Relaxed point defects in Hf3Zr5N2 (Ibam)

Each is one defect in a periodic cell, named by the atoms that it adds and removes. Nearby atoms may have rearranged, and its site needn't be the most stable one. Unless it was free, the lattice is the bulk crystal's, which may come from another functional.

One Hf vacancy (Hf23N16Zr40), relaxed in r2SCAN:
79
Lattice="8.7073 0 6.5139 0 0 13.0278 0 -13.241 26.0555" pbc="T T T"
N 0.031 -1.568 6.514
Hf 2.221 -1.65 6.514
Hf 8.693 -0.001 8.142
Hf 6.482 -1.651 9.772
Zr 2.229 -1.646 9.779
N 8.681 -1.57 9.77
Zr 4.349 -3.438 11.408
Zr 4.366 -0.001 11.404
Hf 8.696 0 11.397
Zr 2.108 -4.899 13.028
Hf 2.212 -1.655 13.028
Zr 6.478 -1.656 13.028
N 0.017 -1.562 13.028
Zr 4.349 -3.438 14.647
Zr 0.029 -6.609 14.654
Zr 8.696 -3.206 14.655
Zr 4.366 -0.001 14.652
Hf 8.696 0 14.658
N 4.331 -5.06 16.277
Hf 2.137 -4.974 16.269
Zr 6.588 -5.001 16.294
Hf 6.482 -1.651 16.283
Zr 2.229 -1.646 16.277
N 8.681 -1.57 16.286
Zr 0.022 -6.612 17.895
Hf 4.341 -6.624 17.902
Zr 4.367 -3.431 17.908
Zr 8.674 -3.198 17.922
Hf 8.693 -0.001 17.914
Hf 2.135 -8.263 19.542
N 4.322 -8.19 19.542
N 4.39 -5.052 19.542
Zr 2.133 -4.975 19.542
Hf 6.592 -5.009 19.542
Zr 6.466 -1.61 19.542
Zr 0.004 -10.047 21.173
Zr 0.022 -6.612 21.189
Hf 4.341 -6.624 21.181
Zr 4.367 -3.431 21.175
Zr 8.674 -3.198 21.161
Zr 2.115 -8.27 22.753
Hf 6.586 -8.264 22.786
N 4.371 -8.182 22.834
N 4.331 -5.06 22.807
Hf 2.137 -4.974 22.814
Zr 6.588 -5.001 22.789
Zr 0.029 -6.609 24.429
Zr 8.696 -3.206 24.428
Zr 4.331 -9.776 24.462
Hf 4.315 -6.644 24.453
Zr 2.246 -11.672 26.056
N 0.011 -11.637 26.056
N 4.407 -8.188 26.056
Zr 6.652 -8.244 26.056
N 4.367 -5.093 26.056
Hf 6.586 -4.988 26.056
Zr 4.331 -9.776 27.649
Hf 4.315 -6.644 27.658
N 0.029 -11.681 29.312
Hf 2.223 -11.598 29.309
Zr 6.466 -11.582 29.312
Hf 6.586 -8.264 29.325
N 4.371 -8.182 29.277
Zr 2.115 -8.27 29.358
Zr 4.353 -13.234 30.939
Zr 8.695 -10.07 30.913
Zr 0.004 -10.047 30.938
Zr 4.345 -9.81 30.931
Zr 2.226 -11.596 32.569
Hf 6.492 -11.574 32.569
Zr 6.553 -8.267 32.569
Zr 4.353 -13.234 34.2
Zr 8.695 -10.07 34.225
Zr 4.345 -9.81 34.208
N 0.029 -11.681 35.826
Hf 2.223 -11.598 35.83
Zr 6.466 -11.582 35.826
N 8.683 -11.677 39.083
Hf 6.481 -11.576 39.083

One Zr vacancy (Hf24N16Zr39, net moment 1.2 μB), relaxed in r2SCAN:
79
Lattice="8.7073 0 6.5139 0 0 13.0278 0 -13.241 26.0555" pbc="T T T"
N 0.006 -1.564 3.259
Hf 0 0 4.885
Zr 4.354 0 4.967
Hf 2.21 -1.647 6.501
Hf 0.005 0 8.142
Zr 4.354 0 8.142
Hf 8.702 0 8.142
Zr 2.218 -1.643 9.779
Hf 6.497 -1.647 9.784
Zr 4.354 0 11.318
Zr 4.359 -3.425 11.398
Zr 0 -3.197 11.399
Hf 0 0 11.399
Zr 2.123 -4.979 13.026
N 0.046 -1.569 13.025
Hf 2.236 -1.625 13.039
N 8.701 -1.564 13.025
Zr 6.431 -1.581 13.073
Zr 0.009 -6.621 14.656
Zr 4.354 -3.488 14.656
Zr 0.021 -3.179 14.659
Zr 8.686 -3.179 14.654
Zr 2.276 -1.581 16.239
N 4.327 -5.059 16.298
Hf 2.132 -4.967 16.29
Zr 6.585 -4.979 16.287
Hf 6.471 -1.625 16.274
N 8.662 -1.569 16.287
Zr 0 -6.615 17.913
Hf 4.354 -6.621 17.919
Zr 4.348 -3.425 17.914
Zr 0 -3.184 17.913
Hf 2.128 -8.276 19.545
N 4.326 -8.187 19.546
N 4.382 -5.054 19.546
Zr 2.119 -4.969 19.547
Hf 6.58 -4.965 19.545
Zr 6.489 -1.643 19.534
Hf 4.354 -6.621 21.17
Zr 4.354 -3.411 21.17
Zr 2.119 -8.272 22.793
Hf 6.58 -8.276 22.795
N 4.382 -8.187 22.794
N 4.326 -5.054 22.794
Hf 2.128 -4.965 22.795
Zr 6.588 -4.969 22.793
Zr 0 -10.057 24.427
Zr 4.348 -9.816 24.426
Zr 0 -6.626 24.427
Hf 4.354 -6.621 24.421
N 4.327 -8.182 26.042
N 4.381 -5.059 26.042
N 0.006 -11.677 26.053
Zr 2.276 -11.66 26.101
Hf 2.132 -8.274 26.05
Zr 6.585 -8.262 26.053
Hf 6.575 -4.967 26.05
Zr 0.021 -10.062 27.681
Zr 8.686 -10.062 27.687
Zr 4.354 -9.753 27.684
Hf 4.354 -6.621 27.684
Zr 8.698 -6.621 27.684
N 0.046 -11.672 29.315
Zr 6.431 -11.66 29.267
Hf 2.236 -11.616 29.302
Zr 2.123 -8.262 29.314
Hf 6.575 -8.274 29.318
N 4.381 -8.182 29.326
Zr 0 -10.044 30.941
Zr 4.359 -9.816 30.942
Zr 2.218 -11.598 32.562
Hf 6.497 -11.594 32.556
Zr 6.588 -8.272 32.575
Zr 4.354 -9.83 34.198
Hf 2.21 -11.594 35.839
Zr 6.489 -11.598 35.834
N 8.662 -11.672 39.081
Hf 6.471 -11.616 39.094
N 8.701 -11.677 42.343

One N vacancy (Hf24N15Zr40), relaxed in r2SCAN:
79
Lattice="8.7073 0 6.5139 0 0 13.0278 0 -13.241 26.0555" pbc="T T T"
Hf 0 0 4.885
Zr 4.322 -0.008 4.883
Hf 2.218 -1.654 6.514
N 0.029 -1.563 6.514
Zr 0 -3.189 8.144
Hf 0 0 8.142
Zr 4.322 -0.008 8.145
Hf 6.498 -1.646 9.716
Zr 2.216 -1.639 9.837
N 8.681 -1.568 9.782
Zr 4.377 -3.429 11.403
Zr 0.001 -3.212 11.387
Zr 4.385 -0.009 11.393
Zr 2.112 -4.91 13.028
Hf 2.274 -1.669 13.028
Zr 6.482 -1.648 13.028
Zr -0.001 -6.625 14.648
Zr 4.377 -3.429 14.652
Zr 0.001 -3.212 14.669
Zr 4.385 -0.009 14.663
Zr 2.216 -1.639 16.218
N 4.324 -5.053 16.285
Hf 2.126 -4.971 16.286
Zr 6.585 -4.975 16.284
Hf 6.498 -1.646 16.339
N 8.681 -1.568 16.273
Hf 4.364 -6.621 17.913
Zr 4.331 -3.427 17.918
Zr 0 -3.189 17.912
Hf 2.14 -8.276 19.542
N 4.335 -8.181 19.542
N 4.38 -5.061 19.542
Zr 2.117 -4.991 19.542
Hf 6.586 -4.922 19.542
Zr 6.433 -1.67 19.542
Hf 4.364 -6.621 21.17
Zr 4.331 -3.427 21.165
Zr 2.122 -8.265 22.794
Hf 6.575 -8.272 22.802
N 4.379 -8.186 22.799
N 4.324 -5.053 22.798
Hf 2.126 -4.971 22.797
Zr 6.585 -4.975 22.799
Zr 0 -10.057 24.439
Zr 4.333 -9.818 24.426
Zr -0.001 -6.625 24.436
Hf 4.341 -6.621 24.427
Zr 8.705 -6.625 24.429
Zr 2.23 -11.658 26.056
Hf 2.114 -8.286 26.056
Zr 6.569 -8.27 26.056
N 4.309 -8.181 26.056
N 4.38 -5.06 26.056
Hf 6.582 -4.986 26.056
Hf 0.003 -13.212 27.722
Zr 0 -10.057 27.672
Zr 8.706 -10.045 27.68
Zr 4.333 -9.818 27.685
Hf 4.341 -6.621 27.684
Zr 8.705 -6.625 27.682
N 0.026 -11.669 29.318
Hf 2.229 -11.59 29.314
Zr 6.472 -11.595 29.313
Zr 2.122 -8.265 29.317
Hf 6.575 -8.272 29.309
N 4.379 -8.186 29.312
Zr 4.371 -9.818 30.943
N 8.678 -11.709 32.569
Zr 2.224 -11.578 32.569
Hf 6.482 -11.636 32.569
Zr 6.594 -8.284 32.569
Zr 4.371 -9.818 34.196
N 0.026 -11.669 35.821
Hf 2.229 -11.59 35.825
Zr 6.472 -11.595 35.826
Hf 0.003 -13.212 37.416
Zr 8.706 -10.045 37.459
N 8.678 -11.677 39.083
Hf 6.485 -11.576 39.083
